Relaxed point defects in Cs2Ga2TeSe3 (P1)

Each is one defect in a periodic cell, named by the atoms that it adds and removes. Nearby atoms may have rearranged, and its site needn't be the most stable one. Unless it was free, the lattice is the bulk crystal's, which may come from another functional.

Ga in place of one Te atom (Cs12Ga13Se18Te5, charge -3), loosely relaxed in r2SCAN:
48
Lattice="-10.9915 6.6943 0.2352 4.6347 -4.334 11.3743 0.8315 13.5659 0.0013" pbc="T T T"
Se -2.517 3.948 0.195
Te -3.995 7.949 0.424
Te -7.519 15.447 0.518
Ga -0.435 2.499 0.786
Cs -0.292 8.527 1.496
Ga 0.064 13.542 1.464
Ga -3.477 5.662 1.563
Ga -7.072 13.073 1.608
Cs -3.663 14.967 1.68
Cs -7.843 8.174 1.838
Se -5.718 4.907 2.348
Se -1.797 11.828 2.254
Se -9.123 12.025 2.311
Se 0.795 -0.56 3.542
Se -2.386 6.054 3.732
Se -5.832 13.03 3.701
Ga -0.392 11.932 4.18
Cs -0.545 2.87 4.319
Cs -3.906 9.635 4.324
Ga -4.504 5.091 4.412
Ga -7.919 12.014 4.423
Cs -7.281 16.547 4.408
Se -0.029 9.732 5.142
Se -7.599 9.825 5.329
Se -4.214 2.945 5.479
Te 1.961 6.598 6.184
Te -5.705 6.475 6.291
Te -1.52 13.119 6.307
Ga 2.412 4.148 7.145
Ga -0.973 10.702 7.144
Cs 1.561 -0.459 7.215
Ga -5.299 4.055 7.361
Cs -1.738 6.084 7.401
Cs -5.105 13.321 7.615
Se 0.334 3.097 7.668
Se -2.974 9.584 7.945
Se -6.579 16.659 7.958
Se 3.907 4.22 9.009
Se 0.376 10.656 9.166
Se -3.997 4.106 9.354
Ga 2.058 2.313 9.648
Cs -1.837 1.073 10.003
Cs 2.427 7.471 9.997
Ga -1.699 9.719 9.994
Cs -5.409 7.52 10.094
Ga -6.377 3.473 10.293
Se -1.327 7.621 11.128
Se -4.96 14.791 11.23

Ga in place of one Te atom (Cs12Ga13Se18Te5, charge +2, atomic moments summing to 0.5 μB), relaxed in r2SCAN:
48
Lattice="-10.9915 6.6943 0.2352 4.6347 -4.334 11.3743 0.8315 13.5659 0.0013" pbc="T T T"
Te -4.009 8.363 0.665
Te -7.408 15.342 0.691
Ga 0.583 12.802 1.154
Ga -3.67 5.945 1.633
Ga -7.036 12.892 1.588
Cs -0.178 8.332 1.687
Cs -7.596 8.47 1.887
Se -1.519 12.085 2.001
Se -9.12 11.839 2.304
Cs -3.689 15.107 2.322
Se -5.756 5.02 2.442
Se 0.982 -0.47 3.167
Se -2.408 5.876 3.695
Se -5.807 12.696 3.67
Ga -0.249 12.119 4.088
Cs -0.375 2.927 4.317
Cs -3.676 9.605 4.395
Ga -7.938 11.831 4.415
Ga -4.551 5.109 4.555
Cs -7.215 16.364 4.555
Se 0.168 9.967 5.097
Se -7.642 9.67 5.442
Se -4.432 3.021 5.81
Te -1.388 13.326 6.115
Te 1.93 6.457 6.154
Te -5.574 6.607 6.478
Cs 1.65 -0.204 6.904
Ga 2.374 4.049 7.146
Ga -0.833 10.934 7.083
Cs -5.119 12.86 7.319
Cs -1.731 6.154 7.503
Ga -5.358 4.293 7.638
Se 0.333 3.004 7.977
Se -2.787 9.826 7.96
Se -6.701 16.995 8.547
Se 3.726 3.896 9.158
Se 0.485 10.856 9.18
Se -4.092 4.069 9.727
Cs 2.205 7.269 9.914
Ga 1.696 2.872 9.96
Cs -1.897 0.752 10.104
Cs -5.098 7.744 10.14
Ga -1.571 9.817 10.058
Ga -6.026 2.827 10.362
Ga 2.077 -2.265 10.55
Se -4.88 14.05 10.845
Se 2.019 0.625 10.959
Se -1.296 7.616 11.017

Ga in place of one Te atom (Cs12Ga13Se18Te5, charge -2, atomic moments summing to 0.4 μB), loosely relaxed in r2SCAN:
48
Lattice="-10.9915 6.6943 0.2352 4.6347 -4.334 11.3743 0.8315 13.5659 0.0013" pbc="T T T"
Se -2.373 4.031 0.143
Te -4.002 7.976 0.479
Te -7.553 15.404 0.549
Ga -0.684 2.274 0.68
Cs -0.296 8.499 1.536
Ga -3.458 5.681 1.573
Ga -7.113 13.005 1.58
Ga 0.133 13.456 1.58
Cs -3.677 15.04 1.653
Cs -7.84 8.197 1.814
Se -5.689 4.89 2.313
Se -9.161 11.931 2.292
Se -1.752 11.925 2.273
Se 0.806 -0.552 3.574
Se -2.372 6.02 3.737
Se -5.854 12.976 3.656
Cs -0.497 2.902 4.311
Cs -3.908 9.624 4.325
Ga -0.392 11.948 4.255
Ga -4.5 5.073 4.396
Ga -7.937 11.968 4.397
Cs -7.257 16.517 4.458
Se -0.032 9.745 5.171
Se -7.617 9.797 5.342
Se -4.242 2.919 5.461
Te 1.976 6.606 6.137
Te -5.684 6.471 6.274
Te -1.509 13.149 6.337
Ga 2.388 4.161 7.128
Cs 1.578 -0.407 7.237
Ga -0.983 10.723 7.175
Ga -5.265 4.075 7.332
Cs -1.718 6.157 7.38
Cs -5.156 13.295 7.538
Se 0.293 3.158 7.665
Se -2.994 9.622 7.951
Se -6.54 16.735 8.063
Se 3.868 4.201 9.009
Se 0.361 10.67 9.198
Se -3.947 4.106 9.339
Ga 1.987 2.368 9.641
Cs -1.748 1.053 9.996
Cs 2.37 7.422 9.994
Ga -1.719 9.718 10.002
Cs -5.393 7.568 10.066
Ga -6.203 3.478 10.252
Se -1.36 7.591 11.092
Se -5 14.839 11.275

Ga in place of one Cs atom (Cs11Ga13Se18Te6, charge +2), loosely relaxed in r2SCAN:
48
Lattice="-10.9915 6.6943 0.2352 4.6347 -4.334 11.3743 0.8315 13.5659 0.0013" pbc="T T T"
Te -0.757 2.047 0.18
Te -4.245 8.594 0.694
Te -7.688 14.988 0.716
Ga 0.825 13.234 1.354
Ga -6.951 12.599 1.458
Ga -3.687 6.173 1.579
Cs -0.407 8.522 1.668
Cs -3.66 15.181 1.742
Ga -9.657 9.176 1.861
Se -1.217 12.308 2.248
Se -5.688 5.004 2.295
Se -9.161 11.442 2.273
Se -9.287 7.234 3.059
Se -5.785 12.458 3.536
Se -2.392 6.052 3.644
Ga -4.472 5.017 4.349
Cs -4.242 9.209 4.411
Cs -7.047 16.24 4.439
Ga -7.845 11.606 4.459
Ga -0.646 12.016 4.481
Cs -0.615 3.021 4.688
Se -4.217 2.817 5.33
Se 0.283 10.051 5.295
Se -7.734 9.519 5.563
Te 1.923 6.409 5.96
Te -5.733 6.242 6.324
Te -1.319 13.38 6.483
Ga 2.334 4.073 7.187
Ga -5.204 3.885 7.259
Ga -0.821 10.906 7.341
Cs -1.772 6.215 7.352
Cs -5.094 12.874 7.406
Cs 1.726 -0.472 7.575
Se -2.876 9.781 7.87
Se -6.417 16.35 8.039
Se 0.309 3.099 8.06
Se 3.679 4.131 9.198
Se -3.861 3.889 9.283
Se 0.343 10.77 9.439
Cs 2.263 7.471 9.891
Cs -5.265 7.719 9.913
Ga -5.839 2.776 9.958
Ga -1.741 9.663 10.014
Ga 1.639 3.122 10.081
Cs -1.903 1.006 10.316
Se -1.414 7.4 10.823
Se 2.102 0.947 11.017
Se -4.872 14.248 11.105

Ga in place of one Cs atom (Cs11Ga13Se18Te6, charge +1, atomic moments summing to 0.6 μB), relaxed in r2SCAN:
48
Lattice="-10.9915 6.6943 0.2352 4.6347 -4.334 11.3743 0.8315 13.5659 0.0013" pbc="T T T"
Te -0.709 1.958 0.435
Te -4.328 8.544 0.655
Te -7.759 14.911 0.697
Ga 0.487 13.027 1.381
Ga -3.687 6.15 1.534
Ga -6.99 12.518 1.46
Cs -0.435 8.55 1.655
Cs -3.704 15.068 1.741
Ga -9.253 8.644 1.939
Se -5.652 4.934 2.27
Se -9.03 11.211 2.263
Se -1.496 12.082 2.316
Se 1.077 -0.125 3.319
Se -5.774 12.528 3.534
Se -2.388 6.112 3.602
Ga -4.453 5.069 4.343
Cs -4.048 9.369 4.39
Ga -7.819 11.585 4.41
Ga -0.225 12.325 4.358
Cs -7.061 16.427 4.398
Cs -0.557 3.081 4.57
Se 0.442 10.23 5.313
Se -4.155 2.913 5.389
Se -7.605 9.543 5.604
Te 1.915 6.402 5.904
Te -5.676 6.342 6.305
Te -1.351 13.442 6.42
Ga 2.36 4.1 7.168
Ga -5.19 3.982 7.297
Ga -0.824 10.997 7.259
Cs 1.695 -0.45 7.443
Cs -1.767 6.175 7.362
Cs -5.107 12.915 7.369
Se -2.838 9.772 7.83
Se 0.331 3.085 7.998
Se -6.417 16.457 8.041
Se 3.647 4.197 9.222
Se -3.936 4.007 9.38
Se 0.291 10.897 9.425
Cs 2.27 7.596 9.818
Ga -5.936 2.891 10.041
Ga 1.618 3.123 10.045
Cs -5.276 7.7 9.979
Ga -1.73 9.693 9.99
Cs -1.92 1.048 10.255
Se -1.331 7.44 10.808
Se 2.103 0.941 10.964
Se -4.926 14.292 11.084
